Relaxed point defects in La2Ti2SiO9 (P21/c)

Each is one defect in a periodic cell, named by the atoms that it adds and removes. Nearby atoms may have rearranged, and its site needn't be the most stable one. Unless it was free, the lattice is the bulk crystal's, which may come from another functional.

One O vacancy (La16O71Si8Ti16, charge +2), loosely relaxed in r2SCAN:
111
Lattice="0.9478 0 -9.8831 0 -11.5822 0 -12.8006 0 -0.0777" pbc="T T T"
O -8.631 -10.966 -9.852
O -0.827 -9.823 -9.829
O -8.598 -8.239 -9.834
La -6.483 -4.234 -9.837
O -7.369 -1.822 -9.716
La 0.003 -7.391 -9.599
Si -2.23 -10.609 -9.521
O -8.777 -4.801 -9.431
O -0.014 -2.49 -9.314
O -6.288 -9.138 -9.154
Ti -10 -9.714 -9.061
Ti -3.705 -1.956 -9.078
O -0.052 -5.131 -9.005
O -6.385 -6.442 -8.909
O -4.741 -0.643 -8.454
O -11.125 -10.903 -8.369
Ti -1.162 -3.849 -8.431
Ti -7.359 -7.793 -8.338
O -4.844 -3.333 -8.229
O -11.069 -8.244 -8.106
O -2.36 -10.562 -7.89
Si -8.923 -4.831 -7.809
La -11.188 -1.591 -7.815
O -3.726 -7.596 -7.663
La -4.636 -10.037 -7.548
O -2.514 -5.144 -7.512
O -10.353 -4.114 -7.472
O -2.546 -2.422 -7.525
O -8.851 -9.247 -7.366
O -1.016 -7.473 -7.299
O -8.935 -6.455 -7.321
La -6.705 -1.593 -7.343
O -7.639 -4.025 -7.21
La -0.221 -9.954 -7.101
Si -2.47 -6.747 -7.05
O -9.008 -1.023 -7.006
O -0.249 -3.294 -6.832
O -6.575 -8.3 -6.669
Ti -9.955 -7.968 -6.641
Ti -3.947 -3.843 -6.607
O -0.28 -0.644 -6.544
O -6.588 -10.988 -6.389
O -4.982 -5.155 -5.974
Ti -1.402 -1.917 -5.97
O -5.074 -2.475 -5.752
Ti -7.607 -9.705 -5.723
O -11.382 -8.779 -5.606
O -2.643 -6.792 -5.42
Si -9.139 -0.968 -5.379
La -11.412 -4.038 -5.271
O -4.003 -9.77 -5.187
La -4.918 -7.361 -5.092
O -2.771 -3.352 -5.055
O -10.554 -1.738 -5.056
O -2.749 -0.624 -5.069
O -9.111 -10.928 -4.938
O -1.316 -9.807 -4.886
O -9.022 -8.229 -4.915
La -6.952 -4.232 -4.868
O -7.864 -1.797 -4.777
Si -2.726 -10.602 -4.601
La -0.552 -7.386 -4.586
O -9.31 -4.865 -4.556
O -0.474 -2.465 -4.36
O -6.751 -9.14 -4.162
O -0.472 -5.111 -4.162
Ti -4.174 -1.953 -4.138
Ti -10.478 -9.546 -3.994
O -6.881 -6.435 -3.979
O -11.578 -10.853 -3.497
Ti -1.621 -3.847 -3.506
O -5.207 -0.636 -3.509
Ti -7.906 -7.726 -3.335
O -5.309 -3.32 -3.286
O -11.598 -8.203 -3.125
O -2.857 -10.576 -2.972
Si -9.396 -4.827 -2.918
La -11.641 -1.552 -2.807
O -4.259 -7.584 -2.708
La -5.11 -10.035 -2.57
O -2.972 -5.158 -2.607
O -10.791 -4.035 -2.604
O -3.009 -2.438 -2.592
O -9.321 -9.157 -2.451
O -1.569 -7.543 -2.439
O -9.343 -6.433 -2.422
O -8.094 -4.01 -2.36
La -7.174 -1.574 -2.417
La -0.714 -9.991 -2.177
Si -2.977 -6.754 -2.128
O -9.461 -1.015 -2.056
O -0.729 -3.318 -1.904
O -7.039 -8.255 -1.722
Ti -4.417 -3.839 -1.668
O -0.757 -0.66 -1.596
O -7.117 -10.949 -1.505
Ti -10.682 -7.698 -1.523
O -5.452 -5.158 -1.046
Ti -1.878 -1.942 -1.021
Ti -8.15 -9.643 -0.906
O -11.813 -6.471 -0.922
O -5.549 -2.478 -0.816
O -11.828 -9.142 -0.703
O -3.093 -6.787 -0.499
La -11.891 -4.19 -0.37
Si -9.595 -1.004 -0.43
O -4.468 -9.784 -0.22
La -5.353 -7.355 -0.141
O -3.254 -3.36 -0.116
O -11.016 -1.754 -0.127
O -3.219 -0.632 -0.109

One O vacancy (La16O71Si8Ti16, charge +1, atomic moments summing to 0.6 μB), loosely relaxed in r2SCAN:
111
Lattice="0.9478 0 -9.8831 0 -11.5822 0 -12.8006 0 -0.0777" pbc="T T T"
O -8.631 -10.959 -9.843
O -0.83 -9.834 -9.83
O -8.592 -8.227 -9.849
La -6.473 -4.223 -9.835
O -7.363 -1.805 -9.721
La 0.015 -7.396 -9.593
Si -2.239 -10.609 -9.526
O -8.757 -4.756 -9.462
O -0.014 -2.485 -9.31
O -6.297 -9.114 -9.151
Ti -3.695 -1.954 -9.079
Ti -9.982 -9.679 -9.003
O -0.05 -5.131 -9.014
O -6.388 -6.424 -8.926
O -4.734 -0.642 -8.454
Ti -1.155 -3.855 -8.432
O -11.092 -10.909 -8.337
Ti -7.418 -7.735 -8.292
O -4.831 -3.329 -8.227
O -11.122 -8.268 -8.089
O -2.372 -10.56 -7.897
Si -8.888 -4.823 -7.835
La -11.176 -1.598 -7.795
O -3.743 -7.594 -7.661
La -4.657 -10.021 -7.555
O -2.514 -5.15 -7.514
O -10.32 -4.103 -7.498
O -2.539 -2.426 -7.523
O -8.808 -9.156 -7.396
O -8.841 -6.435 -7.389
O -1.038 -7.493 -7.313
La -6.709 -1.584 -7.347
O -7.612 -3.997 -7.231
La -0.211 -9.966 -7.105
Si -2.48 -6.756 -7.051
O -8.994 -1.034 -7.01
O -0.244 -3.31 -6.833
O -6.543 -8.27 -6.675
Ti -10.111 -7.87 -6.559
Ti -3.938 -3.845 -6.606
O -0.281 -0.654 -6.544
O -6.622 -10.964 -6.433
O -4.979 -5.154 -5.971
Ti -1.392 -1.929 -5.966
Ti -7.657 -9.666 -5.803
O -5.067 -2.473 -5.754
O -11.445 -8.85 -5.563
O -2.645 -6.799 -5.422
Si -9.136 -0.975 -5.384
La -11.393 -4.105 -5.302
O -4.012 -9.786 -5.189
La -4.914 -7.372 -5.079
O -2.77 -3.361 -5.053
O -10.546 -1.758 -5.07
O -2.746 -0.633 -5.058
O -9.126 -10.934 -4.954
O -1.321 -9.825 -4.892
O -9.063 -8.245 -4.901
La -6.958 -4.224 -4.871
O -7.855 -1.791 -4.772
Si -2.73 -10.607 -4.593
La -0.546 -7.412 -4.584
O -9.278 -4.837 -4.547
O -0.473 -2.484 -4.364
O -6.777 -9.133 -4.197
O -0.48 -5.131 -4.147
Ti -4.17 -1.955 -4.138
Ti -10.483 -9.569 -3.98
O -6.894 -6.441 -3.987
O -11.576 -10.883 -3.47
Ti -1.611 -3.857 -3.505
O -5.205 -0.641 -3.508
Ti -7.912 -7.759 -3.354
O -5.304 -3.325 -3.287
O -11.607 -8.228 -3.105
O -2.864 -10.573 -2.964
Si -9.382 -4.828 -2.91
La -11.634 -1.587 -2.836
O -4.258 -7.586 -2.705
La -5.13 -10.019 -2.599
O -2.974 -5.162 -2.595
O -10.787 -4.048 -2.609
O -3.005 -2.44 -2.591
O -9.322 -9.159 -2.441
O -1.565 -7.543 -2.418
O -9.345 -6.432 -2.423
La -7.183 -1.572 -2.414
O -8.086 -4.007 -2.342
La -0.702 -9.986 -2.175
Si -2.976 -6.762 -2.114
O -9.464 -1.011 -2.056
O -0.727 -3.325 -1.901
O -7.028 -8.267 -1.733
Ti -4.406 -3.842 -1.669
O -0.752 -0.667 -1.605
O -7.113 -10.949 -1.499
Ti -10.679 -7.707 -1.513
O -5.444 -5.156 -1.047
Ti -1.868 -1.944 -1.022
Ti -8.14 -9.63 -0.878
O -11.803 -6.465 -0.91
O -5.539 -2.474 -0.817
O -11.823 -9.137 -0.675
O -3.101 -6.798 -0.486
La -11.881 -4.185 -0.373
Si -9.597 -0.989 -0.428
O -4.476 -9.79 -0.234
La -5.372 -7.362 -0.141
O -3.25 -3.362 -0.114
O -11.013 -1.748 -0.126
O -3.217 -0.635 -0.109

One La vacancy (La15O72Si8Ti16, charge -3), loosely relaxed in r2SCAN:
111
Lattice="0.9478 0 -9.8831 0 -11.5822 0 -12.8006 0 -0.0777" pbc="T T T"
O -8.618 -10.971 -9.862
O -0.824 -9.84 -9.875
O -8.569 -8.236 -9.86
O -10.071 -1.773 -9.909
La -6.478 -4.247 -9.845
O -7.371 -1.806 -9.727
La 0.047 -7.399 -9.589
Si -2.232 -10.595 -9.546
O -8.678 -4.874 -9.52
O -0.037 -2.452 -9.26
O -6.292 -9.14 -9.151
O -0.099 -5.132 -9.062
Ti -3.703 -1.951 -9.09
Ti -9.999 -9.712 -8.919
O -6.367 -6.456 -8.928
O -4.743 -0.617 -8.472
Ti -1.16 -3.849 -8.405
O -11.056 -10.992 -8.298
Ti -7.439 -7.746 -8.306
O -4.88 -3.306 -8.237
O -11.116 -8.319 -8.087
O -2.371 -10.532 -7.919
Si -8.901 -4.832 -7.895
O -10.314 -4.069 -7.761
O -3.765 -7.604 -7.662
La -4.651 -10.017 -7.549
O -2.56 -5.167 -7.536
O -2.617 -2.428 -7.535
La -11.156 -1.83 -7.549
O -8.782 -9.191 -7.403
O -1.071 -7.527 -7.389
O -8.825 -6.443 -7.409
La -6.702 -1.571 -7.368
O -7.638 -3.987 -7.277
La -0.171 -10.003 -7.09
Si -2.483 -6.771 -7.069
O -8.936 -0.992 -6.994
O -0.364 -3.323 -6.808
O -6.514 -8.239 -6.688
Ti -3.976 -3.834 -6.612
Ti -10.209 -7.682 -6.48
O -0.307 -0.678 -6.545
O -6.603 -10.932 -6.442
O -11.281 -6.459 -5.963
O -5.013 -5.157 -5.998
Ti -1.413 -1.967 -5.963
Ti -7.65 -9.607 -5.829
O -5.111 -2.461 -5.759
O -11.323 -9.13 -5.598
O -2.612 -6.81 -5.442
Si -9.084 -0.9 -5.372
O -4.005 -9.747 -5.184
La -4.895 -7.338 -5.076
O -2.85 -3.371 -5.062
O -10.54 -1.525 -5.085
O -2.839 -0.61 -5.085
O -9.011 -10.88 -4.905
O -1.303 -9.86 -4.899
O -9.03 -8.191 -4.912
La -7.047 -4.222 -4.877
La -0.325 -7.191 -4.685
O -7.84 -1.756 -4.749
Si -2.729 -10.599 -4.601
O -9.184 -4.776 -4.513
O -0.678 -2.325 -4.3
O -6.748 -9.091 -4.209
Ti -4.196 -1.949 -4.135
Ti -10.45 -9.652 -4.008
O -0.592 -5.083 -3.974
O -6.836 -6.427 -3.948
Ti -1.642 -3.815 -3.488
O -5.244 -0.635 -3.5
O -11.515 -10.942 -3.412
Ti -7.919 -7.712 -3.353
O -5.324 -3.327 -3.288
O -11.584 -8.27 -3.134
O -2.867 -10.557 -2.971
La -11.613 -1.795 -3.016
Si -9.386 -4.804 -2.923
O -4.229 -7.597 -2.715
La -5.151 -10.023 -2.624
O -3.03 -5.153 -2.557
O -3.061 -2.401 -2.563
O -9.287 -9.162 -2.44
O -1.53 -7.517 -2.43
O -9.33 -6.439 -2.443
O -10.712 -4.033 -2.414
La -7.212 -1.594 -2.387
O -8.059 -4.005 -2.304
La -0.647 -10.001 -2.228
Si -2.945 -6.767 -2.118
O -9.502 -1.065 -2.044
O -0.745 -3.313 -1.854
O -7.011 -8.27 -1.733
Ti -4.404 -3.833 -1.671
O -0.717 -0.684 -1.643
O -7.113 -10.956 -1.518
Ti -10.682 -7.742 -1.522
O -5.435 -5.159 -1.026
Ti -1.818 -1.933 -1.007
Ti -8.157 -9.646 -0.882
O -11.785 -6.487 -0.914
O -5.566 -2.468 -0.818
O -11.809 -9.154 -0.672
O -3.097 -6.84 -0.491
Si -9.644 -1.013 -0.417
O -4.472 -9.776 -0.255
La -11.858 -4.17 -0.323
La -5.375 -7.356 -0.157
O -3.28 -3.341 -0.111
O -3.234 -0.619 -0.114

One La vacancy (La15O72Si8Ti16, charge -2, atomic moments summing to 0.9 μB), loosely relaxed in r2SCAN:
111
Lattice="0.9478 0 -9.8831 0 -11.5822 0 -12.8006 0 -0.0777" pbc="T T T"
O -8.616 -10.981 -9.855
O -0.821 -9.837 -9.876
O -8.565 -8.244 -9.857
La -6.462 -4.238 -9.858
O -10.076 -1.783 -9.9
O -7.371 -1.824 -9.75
La 0.044 -7.411 -9.583
Si -2.227 -10.593 -9.542
O -8.659 -4.851 -9.539
O -0.049 -2.456 -9.258
O -6.284 -9.136 -9.154
O -0.11 -5.134 -9.05
Ti -3.707 -1.946 -9.109
Ti -9.992 -9.716 -8.898
O -6.36 -6.445 -8.93
O -4.746 -0.615 -8.491
Ti -1.171 -3.845 -8.402
O -11.045 -10.983 -8.268
Ti -7.416 -7.755 -8.305
O -4.886 -3.311 -8.25
O -11.095 -8.291 -8.059
O -2.361 -10.535 -7.915
Si -8.889 -4.836 -7.913
O -10.305 -4.085 -7.755
La -4.642 -10.014 -7.551
O -3.737 -7.602 -7.646
O -2.565 -5.16 -7.529
O -2.631 -2.426 -7.543
La -11.161 -1.826 -7.535
O -8.769 -9.187 -7.392
O -1.036 -7.499 -7.354
O -8.804 -6.443 -7.42
La -6.707 -1.558 -7.392
O -7.627 -3.999 -7.269
La -0.164 -10.006 -7.068
Si -2.463 -6.76 -7.047
O -8.934 -1.001 -6.995
O -0.378 -3.323 -6.804
O -6.501 -8.249 -6.686
Ti -3.964 -3.824 -6.625
Ti -10.164 -7.688 -6.461
O -0.308 -0.677 -6.545
O -6.591 -10.946 -6.44
O -5.003 -5.156 -5.988
Ti -1.42 -1.957 -5.965
Ti -7.636 -9.625 -5.831
O -11.103 -6.398 -5.784
O -5.131 -2.476 -5.767
O -11.325 -9.085 -5.588
O -2.592 -6.793 -5.421
Si -9.085 -0.919 -5.372
O -4.002 -9.738 -5.183
La -4.874 -7.35 -5.071
O -2.858 -3.362 -5.072
O -10.537 -1.553 -5.079
O -2.86 -0.604 -5.099
O -9.002 -10.9 -4.899
O -1.301 -9.866 -4.896
O -9.009 -8.218 -4.913
La -6.935 -4.207 -4.919
O -7.846 -1.796 -4.757
La -0.302 -7.165 -4.651
Si -2.731 -10.597 -4.603
O -9.314 -4.732 -4.538
O -0.702 -2.304 -4.293
O -6.731 -9.09 -4.206
Ti -4.197 -1.935 -4.143
Ti -10.452 -9.66 -4.005
O -6.887 -6.41 -3.999
O -0.555 -5.049 -3.979
Ti -1.648 -3.812 -3.493
O -5.254 -0.628 -3.514
O -11.519 -10.951 -3.433
Ti -7.896 -7.747 -3.362
O -5.343 -3.323 -3.3
O -11.598 -8.295 -3.119
O -2.867 -10.569 -2.973
La -11.637 -1.783 -3.013
Si -9.478 -4.859 -2.881
O -4.233 -7.588 -2.714
La -5.135 -10.012 -2.614
O -3.034 -5.147 -2.571
O -3.081 -2.394 -2.572
O -9.372 -6.464 -2.491
O -8.118 -4.037 -2.463
O -9.289 -9.169 -2.44
O -1.526 -7.505 -2.447
O -10.781 -4.072 -2.402
La -7.219 -1.563 -2.405
La -0.649 -9.997 -2.24
Si -2.942 -6.76 -2.127
O -9.513 -1.077 -2.046
O -0.765 -3.312 -1.853
O -7.014 -8.258 -1.73
Ti -4.407 -3.828 -1.678
O -0.723 -0.682 -1.636
O -7.115 -10.95 -1.525
Ti -10.71 -7.784 -1.501
O -5.453 -5.157 -1.049
Ti -1.827 -1.929 -1.008
Ti -8.162 -9.645 -0.879
O -11.777 -6.498 -0.892
O -5.583 -2.471 -0.834
O -11.817 -9.167 -0.649
O -3.088 -6.828 -0.498
Si -9.654 -1.022 -0.418
La -11.887 -4.17 -0.299
O -4.468 -9.771 -0.247
La -5.358 -7.36 -0.148
O -3.294 -3.342 -0.12
O -3.24 -0.617 -0.117

One Ti vacancy (La16O72Si8Ti15, charge -4), loosely relaxed in r2SCAN:
111
Lattice="0.9478 0 -9.8831 0 -11.5822 0 -12.8006 0 -0.0777" pbc="T T T"
O -8.662 -10.957 -9.873
O -0.862 -9.834 -9.822
La -6.472 -4.248 -9.786
O -7.37 -1.789 -9.758
La 0.046 -7.386 -9.607
Si -2.283 -10.596 -9.522
O -8.768 -4.724 -9.462
O -0.018 -2.447 -9.288
O -6.362 -9.148 -9.149
Ti -3.686 -1.951 -9.101
Ti -10.007 -9.568 -8.957
O -6.456 -6.423 -9.05
O -0.042 -5.102 -9.008
O -4.71 -0.633 -8.609
O -11.102 -10.923 -8.364
Ti -1.145 -3.833 -8.418
Ti -7.426 -7.784 -8.183
O -4.79 -3.344 -8.229
O -11.23 -8.292 -8.085
O -2.411 -10.572 -7.902
Si -8.902 -4.813 -7.835
La -11.142 -1.572 -7.757
O -3.736 -7.52 -7.686
La -4.804 -10.028 -7.468
O -8.908 -9.003 -7.525
O -2.471 -5.122 -7.493
O -10.31 -4.031 -7.536
O -2.525 -2.397 -7.514
O -1.058 -7.511 -7.362
O -8.893 -6.4 -7.38
La -6.695 -1.504 -7.344
La -0.211 -9.963 -7.173
O -7.612 -4.025 -7.224
Si -2.467 -6.745 -7.049
O -9.011 -1.017 -6.933
O -6.373 -8.028 -6.802
O -0.248 -3.302 -6.817
Ti -3.926 -3.831 -6.605
O -6.269 -11.227 -6.506
O -0.277 -0.654 -6.521
Ti -10.157 -7.816 -6.449
O -4.956 -5.132 -5.985
O -11.334 -6.488 -5.908
Ti -1.387 -1.926 -5.949
O -5.036 -2.471 -5.742
O -11.349 -9.18 -5.637
O -2.601 -6.799 -5.425
La -11.398 -4.246 -5.319
Si -9.164 -1.044 -5.312
O -3.966 -9.747 -5.135
La -4.94 -7.366 -5.09
O -10.568 -1.885 -5.092
O -2.761 -3.365 -5.042
O -2.743 -0.628 -5.034
O -1.289 -9.847 -4.894
La -6.954 -4.231 -4.882
O -9.198 -8.13 -4.849
O -9.316 -11.135 -4.685
La -0.402 -7.429 -4.679
O -7.883 -1.863 -4.709
Si -2.705 -10.593 -4.568
O -9.235 -4.754 -4.503
O -0.501 -2.476 -4.346
O -6.601 -8.965 -4.158
Ti -10.385 -9.722 -4.054
O -0.527 -5.14 -4.062
Ti -4.169 -1.951 -4.134
O -6.894 -6.378 -4.007
Ti -7.834 -7.868 -3.499
Ti -1.623 -3.86 -3.479
O -5.199 -0.669 -3.464
O -11.634 -10.897 -3.356
O -5.283 -3.357 -3.292
O -11.625 -8.254 -3.154
O -2.848 -10.573 -2.945
Si -9.377 -4.802 -2.874
La -11.642 -1.569 -2.869
O -4.259 -7.577 -2.688
La -5.183 -10 -2.643
O -2.985 -5.159 -2.571
O -10.781 -4 -2.587
O -3.01 -2.43 -2.576
O -9.303 -9.161 -2.497
O -1.563 -7.525 -2.428
O -9.407 -6.373 -2.387
La -7.201 -1.558 -2.378
O -8.086 -3.985 -2.277
La -0.67 -9.942 -2.175
Si -2.974 -6.773 -2.1
O -9.493 -1.048 -2.061
O -0.732 -3.318 -1.879
O -7.043 -8.259 -1.706
Ti -4.409 -3.859 -1.668
O -7.155 -10.945 -1.554
Ti -10.7 -7.697 -1.593
O -0.762 -0.663 -1.601
O -5.432 -5.168 -1.033
Ti -1.865 -1.924 -1.011
Ti -8.179 -9.58 -0.902
O -11.824 -6.413 -0.943
O -5.532 -2.493 -0.832
O -11.906 -9.047 -0.683
O -3.105 -6.802 -0.476
La -11.869 -4.168 -0.366
Si -9.615 -0.969 -0.434
O -4.486 -9.786 -0.287
O -9.587 -8.257 -0.085
La -5.435 -7.4 -0.114
O -3.235 -3.374 -0.113
O -11.018 -1.75 -0.107
O -3.211 -0.633 -0.117

One Ti vacancy (La16O72Si8Ti15, charge -3, atomic moments summing to 0.8 μB), loosely relaxed in r2SCAN:
111
Lattice="0.9478 0 -9.8831 0 -11.5822 0 -12.8006 0 -0.0777" pbc="T T T"
O -8.652 -10.964 -9.867
O -0.857 -9.835 -9.839
La -6.481 -4.267 -9.815
O -7.385 -1.802 -9.702
La 0.05 -7.389 -9.608
Si -2.27 -10.59 -9.524
O -8.767 -4.738 -9.461
O -0.029 -2.444 -9.287
O -6.339 -9.162 -9.154
Ti -3.704 -1.937 -9.077
Ti -9.998 -9.568 -8.954
O -6.441 -6.429 -9.028
O -0.052 -5.101 -9.019
O -11.087 -10.925 -8.354
Ti -1.155 -3.837 -8.424
O -4.738 -0.641 -8.449
Ti -7.411 -7.8 -8.189
O -4.818 -3.333 -8.233
O -11.21 -8.289 -8.082
O -2.397 -10.563 -7.9
Si -8.897 -4.811 -7.834
La -11.154 -1.575 -7.76
O -3.722 -7.559 -7.708
La -4.71 -9.945 -7.551
O -8.892 -9.002 -7.518
O -2.496 -5.135 -7.506
O -10.307 -4.032 -7.534
O -2.543 -2.405 -7.518
O -1.048 -7.509 -7.369
O -8.856 -6.389 -7.354
La -6.733 -1.596 -7.352
La -0.187 -9.959 -7.164
O -7.611 -3.983 -7.24
Si -2.465 -6.758 -7.06
O -8.981 -1.001 -6.943
O -6.337 -8.117 -6.815
O -0.263 -3.31 -6.821
Ti -3.932 -3.837 -6.608
O -0.285 -0.658 -6.53
O -6.413 -11.123 -6.395
Ti -10.148 -7.809 -6.445
O -4.967 -5.134 -5.987
Ti -1.391 -1.928 -5.952
O -11.327 -6.488 -5.905
O -5.054 -2.453 -5.757
O -11.338 -9.18 -5.634
O -2.608 -6.811 -5.438
La -11.402 -4.245 -5.323
Si -9.156 -1.038 -5.318
O -3.966 -9.772 -5.205
La -4.937 -7.378 -5.082
O -10.561 -1.873 -5.103
O -2.78 -3.366 -5.047
O -2.743 -0.632 -5.038
O -1.285 -9.846 -4.907
La -6.96 -4.254 -4.859
O -9.192 -8.138 -4.842
O -9.29 -11.134 -4.68
La -0.401 -7.427 -4.678
O -7.867 -1.87 -4.743
Si -2.704 -10.592 -4.592
O -9.24 -4.761 -4.507
O -0.51 -2.473 -4.349
O -6.597 -8.986 -4.153
Ti -10.38 -9.724 -4.052
O -0.537 -5.136 -4.07
Ti -4.17 -1.944 -4.139
O -6.887 -6.397 -4.009
Ti -7.83 -7.883 -3.496
Ti -1.629 -3.859 -3.482
O -5.205 -0.652 -3.496
O -11.625 -10.904 -3.36
O -5.297 -3.33 -3.287
O -11.615 -8.257 -3.149
O -2.858 -10.551 -2.969
Si -9.387 -4.808 -2.878
La -11.646 -1.573 -2.867
O -4.253 -7.572 -2.687
La -5.177 -9.997 -2.631
O -2.994 -5.145 -2.571
O -10.789 -4.004 -2.591
O -3.02 -2.418 -2.577
O -9.295 -9.168 -2.492
O -1.555 -7.512 -2.435
O -9.407 -6.374 -2.378
La -7.203 -1.558 -2.399
O -8.092 -3.985 -2.291
La -0.665 -9.936 -2.189
Si -2.965 -6.761 -2.105
O -9.482 -1.071 -2.042
O -0.744 -3.313 -1.879
O -7.035 -8.274 -1.707
Ti -4.407 -3.826 -1.666
Ti -10.695 -7.698 -1.588
O -0.772 -0.656 -1.602
O -7.141 -10.963 -1.536
O -5.435 -5.14 -1.044
Ti -1.867 -1.921 -1.011
Ti -8.179 -9.597 -0.904
O -11.82 -6.42 -0.937
O -5.538 -2.45 -0.818
O -11.892 -9.055 -0.68
O -3.101 -6.794 -0.481
La -11.875 -4.174 -0.37
Si -9.618 -0.978 -0.417
O -4.502 -9.784 -0.245
La -5.429 -7.37 -0.151
O -9.565 -8.267 -0.074
O -3.254 -3.357 -0.107
O -11.026 -1.752 -0.098
O -3.24 -0.623 -0.111

One Si vacancy (La16O72Si7Ti16, charge -4), loosely relaxed in r2SCAN:
111
Lattice="0.9478 0 -9.8831 0 -11.5822 0 -12.8006 0 -0.0777" pbc="T T T"
O -8.636 -10.861 -9.91
O -8.616 -8.198 -9.851
O -0.851 -9.836 -9.84
La -6.472 -4.133 -9.811
O -7.243 -1.902 -9.807
La 0.041 -7.369 -9.599
Si -2.265 -10.598 -9.529
O -8.744 -4.778 -9.494
O -0.017 -2.42 -9.224
O -6.326 -9.119 -9.15
Ti -9.976 -9.65 -8.963
O -0.067 -5.105 -9.013
Ti -3.747 -1.947 -9.043
O -6.412 -6.419 -8.938
Ti -1.137 -3.8 -8.405
O -4.777 -0.664 -8.36
O -11.103 -10.896 -8.348
Ti -7.439 -7.732 -8.286
O -4.793 -3.369 -8.224
O -8.848 -1.034 -8.165
O -11.133 -8.249 -8.106
O -2.414 -10.534 -7.903
Si -8.894 -4.826 -7.872
O -3.782 -7.593 -7.671
La -4.73 -10.029 -7.567
O -10.309 -4.084 -7.559
O -2.502 -5.175 -7.511
O -2.546 -2.423 -7.496
La -10.986 -1.591 -7.544
O -8.851 -9.137 -7.383
O -1.089 -7.555 -7.385
O -8.877 -6.431 -7.413
O -7.609 -4.03 -7.264
La -0.205 -9.987 -7.145
Si -2.495 -6.782 -7.068
La -6.91 -1.559 -7.113
O -0.295 -3.339 -6.768
O -6.55 -8.191 -6.688
Ti -3.908 -3.845 -6.594
Ti -10.239 -7.704 -6.493
O -0.314 -0.648 -6.517
O -6.668 -10.896 -6.442
O -11.4 -6.465 -5.973
O -4.938 -5.18 -5.984
Ti -1.376 -1.949 -5.909
Ti -7.779 -9.648 -5.773
O -4.972 -2.47 -5.761
O -11.371 -9.08 -5.628
O -2.632 -6.855 -5.44
La -11.399 -4.188 -5.259
O -4.022 -9.796 -5.192
O -10.772 -2.033 -5.237
La -4.935 -7.367 -5.091
O -2.767 -3.397 -5.019
O -2.757 -0.63 -5.024
O -9.071 -10.647 -4.888
O -1.325 -9.837 -4.902
O -9.082 -8.04 -4.914
La -6.949 -4.231 -4.874
O -7.542 -2.076 -4.799
La -0.438 -7.402 -4.653
Si -2.735 -10.605 -4.583
O -9.222 -4.9 -4.513
O -0.562 -2.459 -4.276
O -6.783 -9.077 -4.198
Ti -10.396 -9.632 -4.056
Ti -4.175 -1.973 -4.112
O -0.553 -5.155 -4.029
O -6.806 -6.432 -3.877
O -5.19 -0.64 -3.485
O -11.556 -10.866 -3.432
Ti -1.629 -3.85 -3.443
Ti -7.908 -7.718 -3.334
O -5.252 -3.363 -3.277
O -11.604 -8.187 -3.134
O -2.869 -10.532 -2.957
La -11.413 -1.564 -2.961
Si -9.356 -4.845 -2.894
O -4.251 -7.601 -2.712
La -5.18 -10.028 -2.609
O -2.998 -5.176 -2.551
O -10.761 -4.07 -2.602
O -3.006 -2.425 -2.544
La -7.353 -1.566 -2.543
O -9.312 -9.12 -2.444
O -1.561 -7.548 -2.415
O -9.32 -6.43 -2.372
O -8.072 -4.019 -2.319
La -0.657 -9.999 -2.185
Si -2.972 -6.781 -2.106
O -9.481 -0.988 -1.85
O -0.76 -3.356 -1.821
O -7.022 -8.249 -1.719
O -0.724 -0.68 -1.65
Ti -4.406 -3.797 -1.634
O -7.128 -10.923 -1.541
Ti -10.715 -7.703 -1.538
O -5.43 -5.134 -1.004
Ti -1.808 -1.929 -0.986
Ti -8.209 -9.665 -0.885
O -11.809 -6.431 -0.921
O -5.526 -2.43 -0.82
O -11.854 -9.1 -0.676
O -3.116 -6.842 -0.48
La -11.872 -4.096 -0.338
O -4.503 -9.789 -0.25
O -11.084 -1.875 -0.216
La -5.423 -7.345 -0.149
O -3.246 -3.344 -0.078
Si -9.627 -1.056 -0.078
O -3.23 -0.618 -0.096
